Relaxed crystal structures

Bi2AuO2I3 (P4/nmm), relaxed in r2SCAN+rVV10:
{"group": "P4/nmm", "origin": 2, "cell": {"a": 4.009, "c": 25.627}, "sites": [["Au", "2a", 0.75, 0.25, 0], ["I", "2c", 0.25, 0.25, 0.0838], ["I", "2c", 0.25, 0.25, 0.7984], ["Bi", "2c", 0.25, 0.25, 0.2734], ["O", "4f", 0.75, 0.25, 0.3206], ["Bi", "2c", 0.25, 0.25, 0.6321], ["I", "2c", 0.25, 0.25, 0.4394]]}
